Relaxed structures: Pm-3m SrZrO3(100) on P42/mnm MgF2(100)

3 cells of SrZrO3(100) on 4 of MgF2(100), with [011] along [001]; the film is strained by +4.5% and +3.4% in the plane and −1.4% along its normal. The learned potential PET-MAD placed the film on the substrate, for up to three pairs of terminations. DFT then relaxed up to 6 Å on each side of the interface, with the rest of the substrate held and the rest of the film rigid, and the same atoms of each slab alone.

The interface (64 F, 32 Mg, 45 O, 15 Sr and 15 Zr atoms), relaxed in r2SCAN+rVV10:
171
Lattice="-6.0533 0 0 -3.0267 -9.1727 0 0 0 51.2" pbc="T T F"
F -6.054 -7.535 6.687
F -3.028 -7.535 6.687
F -6.054 -2.948 6.687
F -3.028 -2.948 6.687
Mg -7.567 -6.936 7.669
Mg -4.541 -6.936 7.669
Mg -4.541 -2.35 7.669
Mg -1.514 -2.35 7.669
F -6.054 -5.865 8.516
F -3.027 -5.865 8.516
F -6.054 -1.279 8.516
F -3.027 -1.279 8.516
F -7.567 -8.22 9.129
F -4.541 -8.22 9.129
F -4.541 -3.634 9.129
F -1.514 -3.634 9.129
Mg -6.054 -9.17 10.007
Mg -3.027 -9.17 10.007
Mg -6.054 -4.583 10.007
Mg -3.027 -4.583 10.007
F -7.567 -5.513 10.895
F -4.54 -5.513 10.895
F -4.54 -0.927 10.895
F -1.514 -0.927 10.895
F -6.053 -7.798 11.416
F -3.027 -7.798 11.416
F -6.053 -3.212 11.416
F -3.027 -3.212 11.416
Mg -7.567 -6.88 12.317
Mg -4.54 -6.88 12.317
Mg -4.54 -2.293 12.317
Mg -1.513 -2.293 12.317
F -6.053 -5.975 13.222
F -3.027 -5.975 13.222
F -6.053 -1.388 13.222
F -3.027 -1.388 13.222
F -7.567 -8.268 13.705
F -4.54 -8.268 13.705
F -4.54 -3.682 13.705
F -1.513 -3.682 13.705
Mg -6.053 -4.586 14.61
Mg -3.027 -4.586 14.61
Mg -3.027 0 14.61
Mg 0 0 14.61
F -7.567 -5.491 15.515
F -4.54 -5.491 15.515
F -4.54 -0.905 15.515
F -1.513 -0.905 15.515
F -6.053 -7.784 15.998
F -3.027 -7.784 15.998
F -6.053 -3.198 15.998
F -3.027 -3.198 15.998
Mg -7.567 -6.88 16.903
Mg -4.54 -6.88 16.903
Mg -4.54 -2.293 16.903
Mg -1.513 -2.293 16.903
F -6.053 -5.975 17.808
F -3.027 -5.975 17.808
F -6.053 -1.388 17.808
F -3.027 -1.388 17.808
F -7.567 -8.268 18.291
F -4.54 -8.268 18.291
F -4.54 -3.682 18.291
F -1.513 -3.682 18.291
Mg -6.053 -4.586 19.196
Mg -3.027 -4.586 19.196
Mg -3.027 0 19.196
Mg 0 0 19.196
F -4.536 -0.932 20.016
F -1.52 -0.938 20.023
F -7.558 -5.542 20.113
F -4.544 -5.533 20.112
F -6.047 -3.212 20.621
F -3.027 -3.231 20.64
F -3.032 -7.868 20.699
F -6.043 -7.85 20.693
Mg -4.547 -2.213 21.462
Mg -1.515 -2.215 21.488
Mg -7.534 -6.93 21.577
Mg -4.56 -6.903 21.566
F -6.061 -1.195 22.215
F -3.045 -1.212 22.233
F -3.01 -5.978 22.33
F -6.039 -5.881 22.459
F -4.471 -3.567 22.943
F -1.466 -3.571 22.911
F -7.566 -8.176 23.182
F -4.62 -8.086 23.242
Mg -2.982 -4.592 23.578
Mg -5.949 -4.402 23.898
Mg -0.093 -0.098 23.907
Mg -3.04 -0.144 23.957
F -4.613 -1.33 24.259
F -1.559 -1.279 24.352
F -7.591 -5.3 24.631
F -4.363 -5.541 24.653
O -5.892 -3.326 25.74
O -3.125 -8.608 25.819
O -3.247 -0.115 26.196
Zr -4.397 -1.784 26.284
Zr -4.262 -7.102 26.374
Zr -7.357 -4.505 26.638
O -2.956 -3.068 26.65
O -6.029 -6.053 26.888
O -2.868 -5.875 27.086
Sr -7.421 -7.853 27.951
Sr -1.509 -1.241 28.142
O -4.398 -7.872 28.225
O -4.971 -1.435 28.177
O -6.968 -3.829 28.417
Sr -4.486 -4.429 28.566
O -6.054 -9.046 30.2
O -2.968 -2.896 30.195
Zr -4.488 -7.53 30.268
O -6.011 -5.995 30.258
O -3.042 -5.887 30.255
Zr -7.485 -4.438 30.316
Zr -4.547 -1.405 30.319
O -3.026 -9.077 30.447
O -5.865 -2.998 30.64
Sr -7.499 -7.486 32.316
O -4.473 -7.486 32.316
O -7.499 -4.429 32.316
Sr -4.473 -4.429 32.316
O -4.473 -1.371 32.316
Sr -1.446 -1.371 32.316
O -9.013 -9.015 34.357
O -5.986 -9.015 34.357
Zr -4.473 -7.486 34.357
O -5.986 -5.957 34.357
O -2.959 -5.957 34.357
Zr -7.499 -4.429 34.357
O -5.986 -2.9 34.357
O -2.959 -2.9 34.357
Zr -4.473 -1.371 34.357
Sr -7.499 -7.486 36.398
O -4.473 -7.486 36.398
O -7.499 -4.429 36.398
Sr -4.473 -4.429 36.398
O -4.473 -1.371 36.398
Sr -1.446 -1.371 36.398
O -9.013 -9.015 38.438
O -5.986 -9.015 38.438
Zr -4.473 -7.486 38.438
O -5.986 -5.957 38.438
O -2.959 -5.957 38.438
Zr -7.499 -4.429 38.438
O -5.986 -2.9 38.438
O -2.959 -2.9 38.438
Zr -4.473 -1.371 38.438
Sr -7.318 -7.222 40.416
Sr -4.291 -4.165 40.416
Sr -1.264 -1.107 40.416
O -4.611 -7.67 40.468
O -1.584 -4.612 40.468
O -4.611 -1.554 40.468
O -9.02 -9.076 42.478
O -5.946 -9.118 42.467
Zr -4.396 -7.435 42.536
O -2.919 -6.061 42.467
O -5.994 -6.018 42.478
Zr -7.423 -4.378 42.536
O -5.946 -3.003 42.467
O -2.967 -2.961 42.478
Zr -4.396 -1.32 42.536
Sr -7.262 -7.216 44.218
Sr -4.235 -4.158 44.218
Sr -1.209 -1.101 44.218
O -4.701 -7.767 44.503
O -1.674 -4.709 44.503
O -4.701 -1.652 44.503

The strained slab of Pm-3m SrZrO3(100) alone (45 O, 15 Sr and 15 Zr atoms), relaxed in r2SCAN+rVV10:
75
Lattice="-6.0533 0 0 -3.0267 -9.1727 0 0 0 32" pbc="T T F"
O -9.011 -9.016 6.845
O -5.971 -2.933 6.838
Zr -4.436 -7.416 7.023
O -2.935 -5.925 7.035
Zr -1.46 -4.306 6.997
Zr -4.527 -1.282 7.002
O -5.932 -5.995 7.099
O -2.95 -2.874 7.123
O -6.019 -9.012 7.178
Sr -7.496 -7.332 8.734
Sr -4.567 -4.283 8.714
Sr -1.461 -1.216 8.817
O -4.213 -7.619 8.917
O -7.318 -4.38 8.901
O -4.791 -1.452 8.901
O -6.044 -8.986 10.847
O -6.086 -6.074 10.922
O -2.802 -2.763 10.895
Zr -4.5 -7.444 10.962
O -3.034 -5.868 10.961
Zr -7.488 -4.378 10.964
Zr -4.483 -1.337 10.965
O -3.048 -9.109 11.084
O -5.806 -3.067 11.064
Sr -7.49 -7.47 12.971
O -4.464 -7.47 12.971
O -7.49 -4.413 12.971
Sr -4.464 -4.413 12.971
O -4.464 -1.355 12.971
Sr -1.437 -1.355 12.971
O -9.004 -8.999 15.012
O -5.977 -8.999 15.012
Zr -4.464 -7.47 15.012
O -5.977 -5.941 15.012
O -2.95 -5.941 15.012
Zr -7.49 -4.413 15.012
O -5.977 -2.884 15.012
O -2.95 -2.884 15.012
Zr -4.464 -1.355 15.012
Sr -7.49 -7.47 17.053
O -4.464 -7.47 17.053
O -7.49 -4.413 17.053
Sr -4.464 -4.413 17.053
O -4.464 -1.355 17.053
Sr -1.437 -1.355 17.053
O -9.004 -8.999 19.093
O -5.977 -8.999 19.093
Zr -4.464 -7.47 19.093
O -5.977 -5.941 19.093
O -2.95 -5.941 19.093
Zr -7.49 -4.413 19.093
O -5.977 -2.884 19.093
O -2.95 -2.884 19.093
Zr -4.464 -1.355 19.093
O -4.601 -7.654 21.123
Sr -7.309 -7.206 21.071
O -1.575 -4.596 21.123
Sr -4.282 -4.149 21.071
O -4.601 -1.539 21.123
Sr -1.255 -1.091 21.071
O -9.011 -9.06 23.133
O -5.937 -9.102 23.122
O -5.984 -6.003 23.133
O -2.91 -6.045 23.122
O -5.937 -2.987 23.122
O -2.958 -2.945 23.133
Zr -4.387 -7.42 23.191
Zr -7.414 -4.362 23.191
Zr -4.387 -1.304 23.191
Sr -7.253 -7.2 24.873
Sr -4.226 -4.143 24.873
Sr -1.199 -1.085 24.873
O -4.692 -7.751 25.158
O -1.665 -4.694 25.158
O -4.692 -1.636 25.158

The interface (64 F, 32 Mg, 45 O, 15 Sr and 15 Zr atoms), relaxed in r2SCAN+rVV10:
171
Lattice="-6.0533 0 0 -3.0267 -9.1727 0 0 0 51.2" pbc="T T F"
F -6.054 -7.535 6.776
F -3.028 -7.535 6.776
F -6.054 -2.948 6.776
F -3.028 -2.948 6.776
Mg -7.567 -6.936 7.758
Mg -4.541 -6.936 7.758
Mg -4.541 -2.35 7.758
Mg -1.514 -2.35 7.758
F -6.054 -5.865 8.605
F -3.027 -5.865 8.605
F -6.054 -1.279 8.605
F -3.027 -1.279 8.605
F -7.567 -8.22 9.218
F -4.541 -8.22 9.218
F -4.541 -3.634 9.218
F -1.514 -3.634 9.218
Mg -6.054 -9.17 10.096
Mg -3.027 -9.17 10.096
Mg -6.054 -4.583 10.096
Mg -3.027 -4.583 10.096
F -7.567 -5.513 10.984
F -4.54 -5.513 10.984
F -4.54 -0.927 10.984
F -1.514 -0.927 10.984
F -6.053 -7.798 11.505
F -3.027 -7.798 11.505
F -6.053 -3.212 11.505
F -3.027 -3.212 11.505
Mg -7.567 -6.88 12.406
Mg -4.54 -6.88 12.406
Mg -4.54 -2.293 12.406
Mg -1.513 -2.293 12.406
F -6.053 -5.975 13.311
F -3.027 -5.975 13.311
F -6.053 -1.388 13.311
F -3.027 -1.388 13.311
F -7.567 -8.268 13.794
F -4.54 -8.268 13.794
F -4.54 -3.682 13.794
F -1.513 -3.682 13.794
Mg -6.053 -4.586 14.699
Mg -3.027 -4.586 14.699
Mg -3.027 0 14.699
Mg 0 0 14.699
F -7.567 -5.491 15.604
F -4.54 -5.491 15.604
F -4.54 -0.905 15.604
F -1.513 -0.905 15.604
F -6.053 -7.784 16.087
F -3.027 -7.784 16.087
F -6.053 -3.198 16.087
F -3.027 -3.198 16.087
Mg -7.567 -6.88 16.992
Mg -4.54 -6.88 16.992
Mg -4.54 -2.293 16.992
Mg -1.513 -2.293 16.992
F -6.053 -5.975 17.897
F -3.027 -5.975 17.897
F -6.053 -1.388 17.897
F -3.027 -1.388 17.897
F -7.567 -8.268 18.38
F -4.54 -8.268 18.38
F -4.54 -3.682 18.38
F -1.513 -3.682 18.38
Mg -6.053 -4.586 19.285
Mg -3.027 -4.586 19.285
Mg -3.027 0 19.285
Mg 0 0 19.285
F -4.52 -0.943 20.126
F -1.535 -0.945 20.12
F -7.569 -5.531 20.189
F -4.537 -5.532 20.181
F -6.054 -7.837 20.741
F -3.027 -3.251 20.747
F -6.056 -3.227 20.707
F -3.028 -7.884 20.819
Mg -4.601 -6.875 21.649
Mg -1.528 -2.25 21.561
Mg -4.528 -2.247 21.571
Mg -7.504 -6.878 21.663
F -6.064 -1.232 22.234
F -3.03 -5.991 22.417
F -6.046 -5.867 22.526
F -3.018 -1.28 22.471
F -4.533 -3.492 23.078
F -1.526 -3.442 23.124
F -7.495 -8.115 23.246
F -4.628 -8.088 23.26
Mg -3.038 -9.136 23.638
Mg -3.006 -4.634 23.661
Mg -3.034 -0.251 24.276
Mg -6.049 -4.005 24.36
F -4.758 -1.122 24.528
F -1.283 -1.033 24.623
F -7.631 -5.175 24.862
F -4.381 -5.008 24.966
O -6.226 -3.342 26.196
O -6.117 -9.158 26.308
O -3.196 -7.392 26.405
Sr -5.612 -6.74 26.433
Sr -2.685 -3.667 26.723
Sr -5.86 -0.682 26.672
O -4.353 -5.116 28.027
O -7.352 -5.308 28.13
O -4.324 -2.211 28.102
Zr -5.828 -3.663 28.156
Zr -2.85 -6.809 28.265
O -1.379 -2.006 28.309
Zr -2.908 -0.491 28.314
O -7.696 -8.434 28.65
O -4.669 -8.087 28.655
O -5.855 -3.657 30.246
Sr -5.786 -6.554 30.35
O -3.127 -6.408 30.31
O -3.133 -0.869 30.333
Sr -5.865 -0.663 30.401
Sr -3.015 -3.571 30.452
O -7.505 -8.21 32.323
O -4.478 -8.21 32.323
Zr -2.965 -6.682 32.323
O -7.505 -5.153 32.323
O -4.478 -5.153 32.323
Zr -5.991 -3.624 32.323
O -4.478 -2.095 32.323
O -1.451 -2.095 32.323
Zr -2.965 -0.567 32.323
Sr -5.991 -6.682 34.364
O -2.965 -6.682 34.364
O -5.991 -3.624 34.364
Sr -2.965 -3.624 34.364
Sr -5.991 -0.567 34.364
O -2.965 -0.567 34.364
O -7.505 -8.21 36.405
O -4.478 -8.21 36.405
Zr -2.965 -6.682 36.405
O -7.505 -5.153 36.405
O -4.478 -5.153 36.405
Zr -5.991 -3.624 36.405
O -4.478 -2.095 36.405
O -1.451 -2.095 36.405
Zr -2.965 -0.567 36.405
Sr -5.991 -6.682 38.445
O -2.965 -6.682 38.445
O -5.991 -3.624 38.445
Sr -2.965 -3.624 38.445
Sr -5.991 -0.567 38.445
O -2.965 -0.567 38.445
Zr -2.975 -6.684 40.448
Zr -6.002 -3.627 40.448
Zr -2.975 -0.569 40.448
O -7.51 -8.217 40.452
O -4.48 -8.212 40.453
O -7.506 -5.154 40.453
O -4.484 -5.16 40.452
O -4.48 -2.097 40.453
O -1.457 -2.102 40.452
O -2.953 -6.688 42.528
O -5.98 -3.631 42.528
O -2.953 -0.573 42.528
Sr -6.003 -6.68 42.709
Sr -2.976 -3.622 42.709
Sr -6.003 -0.565 42.709
O -7.503 -8.217 44.413
O -4.477 -8.216 44.414
Zr -2.969 -6.683 44.433
O -7.503 -5.159 44.414
O -4.477 -5.16 44.413
Zr -5.996 -3.625 44.433
O -4.477 -2.101 44.414
O -1.45 -2.102 44.413
Zr -2.969 -0.568 44.433

The strained slab of Pm-3m SrZrO3(100) alone (45 O, 15 Sr and 15 Zr atoms), relaxed in r2SCAN+rVV10:
75
Lattice="-6.0533 0 0 -3.0267 -9.1727 0 0 0 32" pbc="T T F"
O -5.556 -3.869 6.919
O -3.444 -0.796 6.949
O -3.143 -6.971 6.953
Sr -5.581 -6.358 7.17
Sr -3.194 -3.261 7.186
Sr -5.902 -0.292 7.225
O -1.397 -2.078 8.674
O -7.245 -5.361 8.848
O -4.692 -8.124 8.901
Zr -2.833 -6.591 8.903
Zr -5.972 -3.53 8.871
Zr -3.027 -0.463 8.902
O -4.278 -5.109 9.036
O -7.734 -8.426 9.104
O -4.412 -2.222 9.133
O -3.136 -6.852 10.946
Sr -5.758 -6.422 10.944
O -6.127 -3.779 10.928
O -2.746 -0.785 10.941
Sr -2.976 -3.392 11.039
Sr -6.134 -0.337 11.036
O -7.514 -8.213 12.97
O -4.487 -8.213 12.97
Zr -2.974 -6.684 12.97
O -7.514 -5.155 12.97
O -4.487 -5.155 12.97
Zr -6 -3.627 12.97
O -4.487 -2.098 12.97
O -1.46 -2.098 12.97
Zr -2.974 -0.569 12.97
Sr -6 -6.684 15.011
O -2.974 -6.684 15.011
O -6 -3.627 15.011
Sr -2.974 -3.627 15.011
Sr -6 -0.569 15.011
O -2.974 -0.569 15.011
O -7.514 -8.213 17.051
O -4.487 -8.213 17.051
Zr -2.974 -6.684 17.051
O -7.514 -5.155 17.051
O -4.487 -5.155 17.051
Zr -6 -3.627 17.051
O -4.487 -2.098 17.051
O -1.46 -2.098 17.051
Zr -2.974 -0.569 17.051
Sr -6 -6.684 19.092
O -2.974 -6.684 19.092
O -6 -3.627 19.092
Sr -2.974 -3.627 19.092
Sr -6 -0.569 19.092
O -2.974 -0.569 19.092
O -7.519 -8.22 21.098
O -4.489 -8.214 21.099
Zr -2.985 -6.686 21.094
O -7.516 -5.157 21.099
O -4.493 -5.162 21.098
Zr -6.011 -3.629 21.094
O -4.489 -2.099 21.099
O -1.466 -2.104 21.098
Zr -2.984 -0.571 21.094
O -2.962 -6.69 23.174
O -5.989 -3.633 23.174
O -2.962 -0.575 23.174
Sr -6.012 -6.682 23.355
Sr -2.985 -3.624 23.355
Sr -6.012 -0.567 23.355
O -7.512 -8.219 25.059
O -4.486 -8.219 25.061
Zr -2.978 -6.685 25.08
O -7.512 -5.161 25.061
O -4.486 -5.162 25.059
Zr -6.005 -3.628 25.08
O -4.486 -2.103 25.061
O -1.459 -2.104 25.059
Zr -2.978 -0.57 25.08
